Relaxed structures: Cu9Al4 with Ag on 18 of 36 Cu sites and Sb on 5 of 16 Al sites

The cell and atoms relaxed within their starting symmetry. The learned potential PET-MAD chose the sites of any additives.

The crystal (Ag18Al11Cu18Sb5), relaxed in r2SCAN:
52
Lattice="9.2705 0.0822 -0.0795 0.0833 9.325 -0.081 -0.0804 -0.0823 9.3761" pbc="T T T"
Ag 9.241 6.092 -0.067
Ag 2.664 3.234 0.252
Ag 3.492 9.314 0.287
Ag 6.311 6.78 0.463
Al 8.304 8.469 0.924
Al 5.153 2.253 1.144
Al 1.024 1.111 1.158
Al 7.196 4.369 1.189
Cu 4.619 4.788 1.402
Cu 7.653 1.704 1.53
Cu 1.531 7.773 1.498
Al 2.061 5.259 1.969
Al 4.063 7.203 2.025
Ag 5.886 9.155 2.288
Ag 0.154 3.381 2.575
Ag 8.897 6.351 2.761
Ag 3.184 2.904 2.904
Cu 6.185 6.117 3.045
Ag 2.855 0.145 3.157
Ag 9.305 9.291 3.202
Ag 5.956 3.459 3.424
Cu 3.905 5.404 3.758
Al 2.052 7.148 3.998
Al 7.623 1.721 4.445
Cu 1.538 4.76 4.457
Cu 4.571 7.706 4.492
Ag 4.926 1.08 4.744
Ag 8.154 4.616 4.845
Sb 7.242 7.934 4.832
Sb 1.3 1.964 4.977
Ag 3.75 3.591 5.597
Cu 5.693 5.558 5.558
Cu 6.269 3.179 6.106
Cu 3.103 6.099 6.098
Ag 2.581 8.79 6.111
Cu 9.133 0.136 6.218
Ag 0.4 6.729 6.16
Cu 6.728 0.726 6.692
Cu 8.565 2.614 6.737
Sb 1.316 4.275 7.315
Sb 5.012 7.506 7.309
Al 7.513 4.944 7.525
Sb 4.35 1.651 7.611
Cu 7.746 7.822 7.748
Cu 1.438 1.381 7.95
Ag 4.893 4.591 8.123
Al 1.05 8.257 8.378
Al 8.352 0.911 8.504
Cu 6.695 2.7 8.604
Ag 2.858 6.305 9.012
Cu 6.078 0.159 9.169
Cu 9.083 3.203 9.243
